Relaxed structures: P4mm BaTiO3(100) on Pm-3m BaSnO3(110)

3 cells of BaTiO3(100) on 2 of BaSnO3(110), with [001] along [001]; the film is strained by +2.1% and −2.2% in the plane and +0.6% along its normal. The learned potential PET-MAD placed the film on the substrate, for up to three pairs of terminations. DFT then relaxed up to 6 Å on each side of the interface, with the rest of the substrate held and the rest of the film rigid, and the same atoms of each slab alone.

The interface (29 Ba, 87 O, 14 Sn and 15 Ti atoms), relaxed in r2SCAN+rVV10:
145
Lattice="4.1233 0 0 0 11.6624 0 0 0 53.76" pbc="T T F"
O 2.063 4.471 7.005
O 2.063 10.302 7.005
Ba 0.001 5.684 8.014
Ba 0.001 11.515 8.014
O 0.001 2.621 8.157
O 0.001 8.452 8.157
Sn 2.063 2.974 8.255
Sn 2.063 8.805 8.255
O 2.062 1.304 9.453
O 2.062 7.136 9.453
O 2.058 4.23 9.826
O 2.058 10.061 9.826
O 4.123 0.017 11.085
Ba 4.121 2.889 11.135
Sn 2.061 5.826 11.089
O 4.123 5.848 11.085
Ba 4.121 8.72 11.135
Sn 2.061 11.657 11.089
O 2.062 1.458 12.558
O 2.062 4.373 12.558
O 2.062 7.289 12.558
O 2.062 10.205 12.558
Ba 0 0 14.015
O 0 2.916 14.015
Sn 2.062 2.916 14.015
Ba 0 5.831 14.015
O 0 8.747 14.015
Sn 2.062 8.747 14.015
O 2.062 1.458 15.473
O 2.062 4.373 15.473
O 2.062 7.289 15.473
O 2.062 10.205 15.473
O 0 0 16.931
Sn 2.062 0 16.931
Ba 0 2.916 16.931
O 0 5.831 16.931
Sn 2.062 5.831 16.931
Ba 0 8.747 16.931
O 2.062 1.458 18.389
O 2.062 4.373 18.389
O 2.062 7.289 18.389
O 2.062 10.205 18.389
Ba 0 0 19.847
O 0 2.916 19.847
Sn 2.062 2.916 19.847
Ba 0 5.831 19.847
O 0 8.747 19.847
Sn 2.062 8.747 19.847
O 2.062 1.458 21.304
O 2.062 4.373 21.304
O 2.062 7.289 21.304
O 2.062 10.205 21.304
Ba 4.122 8.795 22.638
O 4.123 0.068 22.69
O 0 5.828 22.743
Sn 2.062 5.798 22.732
Sn 2.061 0.047 22.839
Ba 0 2.877 22.771
O 2.059 10.105 24.023
O 2.06 4.243 24.07
O 2.062 7.056 24.325
O 2.061 1.335 24.534
Sn 2.06 8.705 25.38
O 4.12 8.556 25.455
Sn 2.062 3.043 25.662
O 0.001 2.857 25.804
Ba 0.013 5.855 25.808
Ba 0.012 11.363 26.713
O 2.067 4.729 26.823
O 2.044 9.766 26.971
O 2.041 7.26 28.566
Ti 2.25 5.188 28.712
O 4.026 5.304 28.735
Ti 2.238 9.117 28.79
O 4.022 9.274 28.842
O 1.977 11.319 28.77
O 4.043 1.42 28.859
O 2.018 3.304 28.953
Ti 2.238 1.447 29.129
Ba 0.103 7.216 30.681
Ba 0.097 3.419 30.808
O 2.09 5.326 30.783
O 2.068 9.182 30.78
Ba 0.101 11.081 30.818
O 2.087 1.392 30.929
O 2.059 3.363 32.819
Ti 2.239 5.314 32.782
O 4.062 5.316 32.8
O 2.039 7.249 32.799
Ti 2.238 9.166 32.801
O 4.058 9.17 32.801
O 2.059 11.126 32.829
Ti 2.255 1.411 32.897
O 4.073 1.415 32.852
O 2.086 1.423 34.812
Ba 0.106 3.348 34.812
O 2.086 5.311 34.812
Ba 0.106 7.235 34.812
O 2.086 9.198 34.812
Ba 0.106 11.123 34.812
Ti 2.24 1.379 36.812
O 4.066 1.435 36.812
O 2.053 3.376 36.812
Ti 2.24 5.266 36.812
O 4.066 5.323 36.812
O 2.053 7.264 36.812
Ti 2.24 9.154 36.812
O 4.066 9.21 36.812
O 2.053 11.151 36.812
O 2.086 1.423 38.812
Ba 0.106 3.348 38.812
O 2.086 5.311 38.812
Ba 0.106 7.235 38.812
O 2.086 9.198 38.812
Ba 0.106 11.123 38.812
Ti 2.24 1.379 40.813
O 4.066 1.435 40.813
O 2.053 3.376 40.812
Ti 2.24 5.266 40.813
O 4.066 5.323 40.813
O 2.053 7.264 40.812
Ti 2.24 9.154 40.813
O 4.066 9.21 40.813
O 2.053 11.151 40.812
O 2.086 1.421 42.79
Ba 0.105 3.351 42.783
O 2.086 5.309 42.79
Ba 0.105 7.239 42.783
O 2.086 9.196 42.79
Ba 0.105 11.126 42.783
Ti 2.221 1.409 44.839
O 4.097 1.415 44.84
O 2.067 3.363 44.809
Ti 2.221 5.296 44.839
O 4.097 5.302 44.84
O 2.067 7.25 44.809
Ti 2.221 9.184 44.839
O 4.097 9.189 44.84
O 2.067 11.138 44.809
O 2.075 1.419 46.737
Ba 0.118 3.355 46.7
O 2.075 5.306 46.737
Ba 0.118 7.242 46.7
O 2.075 9.194 46.737
Ba 0.118 11.13 46.7

The strained slab of P4mm BaTiO3(100) alone (15 Ba, 45 O and 15 Ti atoms), relaxed in r2SCAN+rVV10:
75
Lattice="4.1233 0 0 0 11.6624 0 0 0 32" pbc="T T F"
O 1.998 3.432 7.037
O 1.998 7.319 7.037
O 1.998 11.207 7.037
O 3.99 1.492 7.108
O 3.99 5.379 7.108
O 3.99 9.267 7.108
Ti 2.227 1.501 7.19
Ti 2.227 5.389 7.19
Ti 2.227 9.276 7.19
Ba 0.086 3.439 8.985
Ba 0.086 7.326 8.985
Ba 0.087 11.213 8.985
O 2.07 1.495 9.067
O 2.07 5.382 9.066
O 2.07 9.27 9.067
Ti 2.237 1.489 11.08
O 4.051 1.494 11.068
O 2.041 3.441 11.063
Ti 2.237 5.376 11.081
O 4.051 5.381 11.068
O 2.041 7.328 11.063
Ti 2.237 9.264 11.081
O 4.051 9.269 11.068
O 2.041 11.216 11.063
O 2.077 1.503 13.052
Ba 0.097 3.428 13.052
O 2.077 5.391 13.052
Ba 0.097 7.315 13.052
O 2.077 9.278 13.052
Ba 0.097 11.203 13.052
Ti 2.231 1.459 15.052
O 4.057 1.515 15.052
O 2.045 3.456 15.052
Ti 2.231 5.346 15.052
O 4.057 5.403 15.052
O 2.045 7.344 15.052
Ti 2.231 9.234 15.052
O 4.057 9.29 15.052
O 2.045 11.231 15.052
O 2.077 1.503 17.052
Ba 0.097 3.428 17.052
O 2.077 5.391 17.052
Ba 0.097 7.315 17.052
O 2.077 9.278 17.052
Ba 0.097 11.203 17.052
Ti 2.231 1.459 19.053
O 4.057 1.515 19.053
O 2.045 3.456 19.052
Ti 2.231 5.346 19.053
O 4.057 5.403 19.053
O 2.045 7.344 19.052
Ti 2.231 9.234 19.053
O 4.057 9.29 19.053
O 2.045 11.231 19.052
O 2.077 1.501 21.03
Ba 0.096 3.431 21.023
O 2.077 5.388 21.03
Ba 0.096 7.319 21.023
O 2.077 9.276 21.03
Ba 0.096 11.206 21.023
O 2.059 3.443 23.049
O 2.059 7.33 23.049
O 2.059 11.218 23.049
Ti 2.212 1.488 23.079
O 4.088 1.494 23.08
Ti 2.212 5.376 23.079
O 4.088 5.382 23.08
Ti 2.212 9.263 23.079
O 4.088 9.269 23.08
Ba 0.109 3.435 24.94
Ba 0.109 7.322 24.94
Ba 0.109 11.21 24.94
O 2.066 1.499 24.977
O 2.066 5.386 24.977
O 2.066 9.274 24.977

The interface (29 Ba, 87 O, 14 Sn and 15 Ti atoms), relaxed in r2SCAN+rVV10:
145
Lattice="4.1233 0 0 0 11.6624 0 0 0 53.76" pbc="T T F"
O 2.063 4.471 6.681
O 2.063 10.302 6.681
Ba 0.001 5.684 7.689
Ba 0.001 11.515 7.689
O 0.001 2.621 7.833
O 0.001 8.452 7.833
Sn 2.063 2.974 7.93
Sn 2.063 8.805 7.93
O 2.062 1.304 9.129
O 2.062 7.136 9.129
O 2.058 4.23 9.501
O 2.058 10.061 9.501
O 4.123 0.017 10.76
Ba 4.121 2.889 10.811
Sn 2.061 5.826 10.764
O 4.123 5.848 10.76
Ba 4.121 8.72 10.811
Sn 2.061 11.657 10.764
O 2.062 1.458 12.233
O 2.062 4.373 12.233
O 2.062 7.289 12.233
O 2.062 10.205 12.233
Ba 0 0 13.691
O 0 2.916 13.691
Sn 2.062 2.916 13.691
Ba 0 5.831 13.691
O 0 8.747 13.691
Sn 2.062 8.747 13.691
O 2.062 1.458 15.149
O 2.062 4.373 15.149
O 2.062 7.289 15.149
O 2.062 10.205 15.149
O 0 0 16.607
Sn 2.062 0 16.607
Ba 0 2.916 16.607
O 0 5.831 16.607
Sn 2.062 5.831 16.607
Ba 0 8.747 16.607
O 2.062 1.458 18.064
O 2.062 4.373 18.064
O 2.062 7.289 18.064
O 2.062 10.205 18.064
Ba 0 0 19.522
O 0 2.916 19.522
Sn 2.062 2.916 19.522
Ba 0 5.831 19.522
O 0 8.747 19.522
Sn 2.062 8.747 19.522
O 2.062 1.458 20.98
O 2.062 4.373 20.98
O 2.062 7.289 20.98
O 2.062 10.205 20.98
Ba 0 2.905 22.387
O 0 5.852 22.448
Ba 0 8.705 22.422
Sn 2.062 11.65 22.439
O 0 0.007 22.461
Sn 2.062 5.836 22.462
O 2.062 4.248 23.724
O 2.062 10.077 23.745
O 2.063 1.312 24.052
O 2.062 7.162 24.089
Sn 2.062 2.965 25.246
O 0.001 2.678 25.337
Sn 2.062 8.83 25.322
O 0.001 8.487 25.454
Ba 0.003 11.578 25.465
Ba 0.002 5.715 25.619
O 2.064 4.415 26.555
O 2.064 10.364 26.558
O 4.099 1.606 29.093
Ba 2.121 3.639 29.107
O 4.103 5.664 29.086
Ba 2.114 11.316 29.148
Ba 2.122 7.57 29.183
O 4.103 9.425 29.218
Ti 0.12 1.666 30.981
O 1.974 1.672 31.03
O 4.082 3.629 31.013
Ti 0.115 5.574 30.991
O 1.981 5.581 31.016
O 4.074 7.503 31.116
O 1.99 9.44 31.095
Ti 0.106 9.453 31.073
O 4.081 11.396 31.105
O 4.098 1.697 33.092
Ba 2.111 3.612 33.056
O 4.102 5.553 33.086
Ba 2.108 7.489 33.09
O 4.09 9.457 33.12
Ba 2.109 11.407 33.083
Ti 0.127 1.64 35.061
O 1.954 1.696 35.061
O 4.064 3.638 35.061
Ti 0.127 5.528 35.061
O 1.954 5.584 35.061
O 4.064 7.525 35.061
Ti 0.127 9.415 35.061
O 1.954 9.471 35.061
O 4.064 11.412 35.061
O 4.097 1.685 37.061
Ba 2.117 3.609 37.061
O 4.097 5.572 37.061
Ba 2.117 7.497 37.061
O 4.097 9.459 37.061
Ba 2.117 11.384 37.061
Ti 0.127 1.64 39.062
O 1.954 1.696 39.062
O 4.064 3.638 39.061
Ti 0.127 5.528 39.062
O 1.954 5.584 39.062
O 4.064 7.525 39.061
Ti 0.127 9.415 39.062
O 1.954 9.471 39.062
O 4.064 11.412 39.061
O 4.097 1.685 41.062
Ba 2.117 3.609 41.062
O 4.097 5.572 41.062
Ba 2.117 7.497 41.062
O 4.097 9.459 41.062
Ba 2.117 11.384 41.062
Ti 0.129 1.641 43.04
Ti 0.129 5.529 43.04
Ti 0.129 9.416 43.04
O 1.95 1.681 43.05
O 4.061 3.633 43.055
O 1.95 5.568 43.05
O 4.061 7.521 43.055
O 1.95 9.456 43.05
O 4.061 11.408 43.055
O 4.085 1.686 45.033
O 4.085 5.573 45.033
O 4.085 9.461 45.033
Ba 2.106 3.607 45.101
Ba 2.106 7.495 45.101
Ba 2.106 11.382 45.101
Ti 0.138 1.641 46.924
Ti 0.138 5.529 46.924
Ti 0.138 9.416 46.924
O 1.899 1.692 47.002
O 1.899 5.579 47.002
O 1.899 9.466 47.002
O 4.005 3.653 47.082
O 4.005 7.541 47.082
O 4.005 11.428 47.082

The strained slab of P4mm BaTiO3(100) alone (15 Ba, 45 O and 15 Ti atoms), relaxed in r2SCAN+rVV10:
75
Lattice="4.1233 0 0 0 11.6624 0 0 0 32" pbc="T T F"
O 4.092 1.685 7.022
O 4.092 5.572 7.022
O 4.092 9.459 7.022
Ba 2.127 3.624 7.062
Ba 2.127 7.512 7.062
Ba 2.127 11.398 7.062
Ti 0.112 1.679 8.923
O 1.984 1.682 8.927
Ti 0.112 5.566 8.924
O 1.984 5.57 8.927
Ti 0.112 9.453 8.924
O 1.984 9.457 8.927
O 4.077 3.628 8.953
O 4.077 7.515 8.953
O 4.077 11.403 8.953
O 4.1 1.687 10.967
Ba 2.114 3.62 10.98
O 4.099 5.574 10.966
Ba 2.114 7.507 10.98
O 4.099 9.462 10.966
Ba 2.114 11.395 10.98
Ti 0.129 1.646 12.951
O 1.955 1.702 12.951
O 4.066 3.643 12.95
Ti 0.129 5.533 12.951
O 1.955 5.589 12.951
O 4.066 7.53 12.95
Ti 0.129 9.42 12.951
O 1.955 9.477 12.951
O 4.066 11.418 12.95
O 4.098 1.69 14.951
Ba 2.118 3.615 14.951
O 4.098 5.577 14.951
Ba 2.118 7.502 14.951
O 4.098 9.465 14.951
Ba 2.118 11.389 14.951
Ti 0.129 1.646 16.951
O 1.955 1.702 16.951
O 4.066 3.643 16.951
Ti 0.129 5.533 16.951
O 1.955 5.589 16.951
O 4.066 7.53 16.951
Ti 0.129 9.42 16.951
O 1.955 9.477 16.951
O 4.066 11.418 16.951
O 4.098 1.69 18.951
Ba 2.118 3.615 18.951
O 4.098 5.577 18.951
Ba 2.118 7.502 18.951
O 4.098 9.465 18.951
Ba 2.118 11.389 18.951
Ti 0.13 1.647 20.929
O 1.952 1.686 20.939
O 4.063 3.638 20.944
Ti 0.13 5.534 20.929
O 1.952 5.574 20.939
O 4.063 7.526 20.944
Ti 0.13 9.422 20.929
O 1.952 9.461 20.939
O 4.063 11.413 20.944
O 4.086 1.691 22.923
O 4.086 5.579 22.923
O 4.086 9.466 22.923
Ba 2.107 3.613 22.991
Ba 2.107 7.5 22.991
Ba 2.107 11.387 22.991
Ti 0.139 1.647 24.813
Ti 0.139 5.534 24.813
Ti 0.139 9.422 24.813
O 1.901 1.697 24.891
O 1.901 5.584 24.891
O 1.901 9.472 24.891
O 4.007 3.659 24.972
O 4.007 7.546 24.972
O 4.007 11.434 24.972
